Relaxed surfaces of Si3Al2Ni3 (R3m)

Miller indices refer to the conventional cell with roughly a = 3.9 Å, c = 23.9 Å. A slab's termination, or an adsorbate's site, needn't be the most stable one. Unless it was free, the lattice is the bulk crystal's, which may come from another functional.

A (10-14) slab (8 Al, 12 Ni and 12 Si atoms), relaxed in r2SCAN with the first 14 atoms held:
32
Lattice="3.8739 0 0 0 9.1219 0 0 0 24.9857" pbc="T T F"
Si 0 1.691 10.45
Ni 0 6.284 10.431
Ni 1.937 2.945 11.027
Si 1.937 7.493 11.035
Al 0 4.162 11.625
Ni 0 8.657 11.663
Al 1.937 0.953 12.148
Si 0 6.569 12.838
Si 1.937 3.336 13.374
Ni 1.937 7.93 13.355
Si 0 0.016 13.959
Ni 0 4.59 13.951
Al 1.937 5.807 14.549
Ni 1.937 1.18 14.586
Si 0 3.459 7.206
Si 1.937 0.099 7.738
Ni 1.937 4.689 7.65
Ni 0 1.306 8.097
Si 0 5.823 8.073
Al 1.937 2.55 8.669
Ni 1.937 7.023 8.711
Al 0 8.4 9.2
Si 1.937 4.951 9.944
Al 0 2.584 15.042
Si 1.937 8.228 15.818
Ni 0 0.456 16.256
Si 0 4.952 16.35
Si 1.937 1.645 16.936
Ni 1.937 6.208 16.857
Ni 0 2.782 17.376
Al 0 7.401 17.422
Al 1.937 4.129 17.897

A (10-11) slab (16 Al, 24 Ni and 24 Si atoms), relaxed in r2SCAN with the first 26 atoms held:
64
Lattice="7.7479 0 0 -1.937 8.028 0 0 0 27.2688" pbc="T T F"
Ni 0 1.341 11.321
Ni 3.874 1.341 11.321
Si 1.937 6.997 11.655
Si 5.811 6.997 11.655
Ni 1.937 4.748 11.971
Ni 5.811 4.748 11.971
Al 1.937 2.485 12.29
Al 5.811 2.485 12.29
Ni 1.937 0.047 12.632
Ni 5.811 0.047 12.632
Al 0 5.664 12.972
Al 3.874 5.664 12.972
Si 0 0.953 13.634
Si 3.874 0.953 13.634
Si 1.937 4.258 14.299
Si 5.811 4.258 14.299
Ni 1.937 1.809 14.643
Ni 5.811 1.809 14.643
Si 0 7.464 14.977
Si 3.874 7.464 14.977
Ni 0 5.215 15.293
Ni 3.874 5.215 15.293
Al 0 2.952 15.612
Al 3.874 2.952 15.612
Ni 0 0.515 15.955
Ni 3.874 0.515 15.955
Si -0.002 0.093 7.063
Si 1.921 3.235 7.846
Si 5.83 3.232 7.849
Ni 1.885 0.852 8.057
Ni 5.865 0.856 8.061
Si -0.017 6.585 8.415
Si 3.896 6.581 8.393
Ni 0 4.284 8.605
Ni 3.877 4.277 8.582
Al 3.873 1.959 8.864
Al 0.003 1.987 8.965
Ni 1.94 7.617 9.335
Ni 5.811 7.603 9.451
Al 1.945 5.221 9.602
Al 5.806 5.216 9.609
Si 1.955 0.459 10.304
Si 5.794 0.461 10.305
Si 3.872 3.777 10.928
Si 0.003 3.8 10.954
Al 1.935 6.118 16.311
Al 5.813 6.146 16.356
Si 1.922 1.422 16.948
Si 5.824 1.422 16.947
Si -0.009 4.647 17.693
Si 3.88 4.671 17.669
Ni 3.874 2.28 17.892
Ni -0.004 2.223 17.977
Si 1.936 7.901 18.309
Si 5.808 7.942 18.47
Ni 1.934 5.622 18.582
Ni 5.81 5.648 18.633
Al 1.95 3.36 19.027
Al 5.792 3.363 19.042
Ni 1.993 0.966 19.136
Ni 5.752 0.959 19.135
Al 0.032 6.598 19.529
Al 3.838 6.582 19.54
Si 3.873 1.542 20.261

A (10-17) slab (10 Al, 15 Ni and 15 Si atoms), relaxed in r2SCAN with the first 15 atoms held:
40
Lattice="3.8739 0 0 -1.937 11.157 0 0 0 25.3933" pbc="T T F"
Si 0 9.513 10.745
Ni 1.937 10.874 10.974
Al 1.937 1.049 11.232
Si 1.937 3.689 11.771
Ni 0 5.138 11.914
Si 1.937 6.462 12.18
Ni 0 7.751 12.48
Al 1.937 9.246 12.577
Si 0 0.71 13.136
Ni 1.937 2.071 13.364
Al 0 3.403 13.622
Si 0 6.043 14.161
Ni 1.937 7.492 14.304
Si 0 8.816 14.57
Ni 1.937 10.104 14.871
Si 0 10.432 7.19
Ni 0 0.578 7.275
Si 1.937 1.85 7.326
Al 1.937 4.66 7.689
Ni 0 3.043 7.771
Si 1.937 7.135 8.337
Ni 0 8.531 8.533
Al 1.937 9.851 8.791
Si 0 1.412 9.431
Ni 1.937 2.841 9.579
Si 0 4.207 9.664
Al 0 6.896 10.139
Ni 1.937 5.376 10.166
Al 1.937 0.432 14.958
Si 1.937 3.041 15.593
Ni 0 4.401 15.722
Al 1.937 5.736 16.021
Si 1.937 8.433 16.617
Ni 0 9.847 16.672
Si 0 0.056 17.014
Ni 1.937 1.264 17.16
Al 0 2.775 17.474
Si 0 5.352 17.894
Ni 1.937 6.685 18.118
Al 0 8.009 18.267

A (11-20) slab (12 Al, 18 Ni and 18 Si atoms), relaxed in r2SCAN:
48
Lattice="6.7098 0 0 2.2366 7.9497 0 0 0 23.6648" pbc="T T F"
Al 6.789 4.716 6.92
Ni 2.183 0.674 7.019
Al 4.431 1.692 6.963
Si 2.252 3.164 6.991
Ni 4.453 4.034 7.024
Si 4.592 6.309 7.03
Si 2.232 7.875 6.954
Ni 6.745 7.224 7.097
Si 3.333 0.009 8.894
Al 1.113 1.718 8.859
Si 5.595 3.201 8.866
Al 3.342 4.799 8.897
Si 7.835 6.288 8.884
Ni 5.592 0.742 8.98
Ni 7.828 4.009 8.972
Ni 3.32 7.225 9.027
Ni 4.469 4.025 10.849
Si 6.693 0.04 10.888
Ni 2.239 0.738 10.86
Al 4.467 1.745 10.852
Si 2.232 3.201 10.869
Al 6.703 4.802 10.864
Si 4.466 6.292 10.873
Ni 6.688 7.243 10.866
Si 3.338 0.04 12.776
Ni 5.594 0.738 12.805
Al 1.112 1.745 12.812
Si 5.587 3.201 12.796
Ni 7.824 4.025 12.816
Al 3.348 4.802 12.8
Si 7.821 6.292 12.792
Ni 3.333 7.243 12.799
Ni 6.675 7.225 14.637
Ni 2.237 0.742 14.685
Ni 4.473 4.009 14.693
Si 6.688 0.009 14.771
Al 4.468 1.718 14.806
Si 2.24 3.201 14.799
Al 6.697 4.799 14.768
Si 4.48 6.288 14.781
Ni 5.538 0.674 16.645
Ni 7.808 4.034 16.641
Si 7.947 6.309 16.634
Ni 3.39 7.224 16.568
Al 1.076 1.692 16.702
Si 5.607 3.164 16.673
Al 3.434 4.716 16.745
Si 5.587 7.875 16.71

A (1 0 -1 10) slab (12 Al, 18 Ni and 18 Si atoms), relaxed in r2SCAN with the first 16 atoms held:
48
Lattice="3.8739 0 0 0 13.7208 0 0 0 23.8733" pbc="T T F"
Ni 1.937 6.912 10.94
Al 0 11.073 10.878
Si 0 0.03 10.971
Ni 1.937 1.411 10.959
Al 0 2.767 10.981
Si 0 8.262 10.971
Ni 1.937 9.584 11.043
Si 0 5.461 11.052
Al 1.937 0.087 12.821
Si 1.937 2.765 12.915
Ni 0 4.145 12.903
Al 1.937 5.502 12.925
Ni 0 9.647 12.884
Si 1.937 10.997 12.915
Si 1.937 8.195 12.996
Ni 0 12.318 12.987
Al 0 5.675 6.858
Si 0 2.827 6.986
Al 0 11.13 7.013
Ni 1.937 1.556 7.123
Si 0 8.235 7.105
Ni 1.937 9.651 7.077
Si 0 0.182 7.177
Ni 1.937 4.086 7.22
Si 1.937 5.589 8.874
Al 1.937 8.334 8.911
Si 1.937 11.055 8.941
Al 1.937 0.065 8.985
Ni 0 4.214 9.023
Ni 0 12.414 9.022
Si 1.937 2.779 9.127
Ni 0 6.823 9.176
Al 0 2.789 14.753
Ni 1.937 6.86 14.833
Ni 1.937 12.376 14.764
Ni 1.937 1.307 14.901
Si 0 5.488 14.933
Al 0 8.218 14.902
Si 0 10.952 15.009
Si 0 13.691 14.952
Ni 0 1.398 16.695
Ni 0 3.996 16.777
Al 1.937 5.536 16.824
Si 1.937 8.235 16.779
Ni 0 9.581 16.787
Si 1.937 2.743 16.883
Al 1.937 11.1 16.871
Si 1.937 13.711 16.958
